Relaxed surfaces of YMgZn2 (Fm-3m)

Miller indices refer to the conventional cell with roughly a = 6.8 Å. A slab's termination, or an adsorbate's site, needn't be the most stable one. Unless it was free, the lattice is the bulk crystal's, which may come from another functional.

A (331) slab (14 Mg, 14 Y and 28 Zn atoms), relaxed in r2SCAN:
56
Lattice="9.6018 0 0 2.4004 10.4633 0 0 0 26.2033" pbc="T T F"
Mg 4.807 3.231 7.779
Zn 7.153 1.517 8.206
Zn 2.405 1.651 8.157
Y 4.729 0 8.404
Y 2.438 10.432 8.406
Zn 4.787 8.643 8.758
Zn 9.585 8.92 8.784
Zn 4.81 5.767 9.117
Mg 2.315 7.164 9.191
Mg 7.274 7.189 9.207
Zn 9.609 5.441 9.651
Zn 9.607 2.376 10.023
Y 2.528 3.891 9.994
Y 7.087 3.887 9.96
Zn 4.803 2.069 10.486
Mg 2.384 0.526 10.778
Mg 7.219 0.558 10.824
Zn 2.412 9.333 11.108
Zn 7.189 9.446 11.142
Y 4.809 7.675 11.517
Y 9.586 7.735 11.508
Zn 2.367 6.071 11.936
Zn 7.225 6.033 11.973
Mg 9.604 4.378 12.324
Mg 4.804 4.404 12.356
Zn 2.451 2.777 12.715
Zn 7.153 2.773 12.692
Y 9.616 1.14 12.966
Y 4.786 1.062 13.237
Zn 4.75 9.89 13.488
Zn 9.65 9.893 13.512
Mg 2.397 8.262 13.847
Mg 7.199 8.289 13.879
Zn 9.578 6.633 14.23
Zn 4.835 6.595 14.267
Y 7.217 4.931 14.695
Y 2.393 4.991 14.687
Zn 9.614 3.22 15.062
Zn 4.789 3.333 15.095
Mg 7.184 1.645 15.379
Mg 2.417 1.677 15.426
Zn 9.599 0.134 15.717
Y 4.673 8.775 16.209
Y 9.717 8.779 16.244
Zn 7.196 10.29 16.181
Zn 7.194 7.225 16.552
Mg 4.886 5.502 17.012
Mg 9.529 5.477 16.996
Zn 2.391 6.899 17.086
Zn 7.218 3.746 17.419
Zn 2.415 4.024 17.445
Y 4.763 2.234 17.797
Y 9.674 2.203 17.8
Zn 2.396 0.551 18.047
Zn 7.25 0.686 17.997
Mg 2.394 9.435 18.424
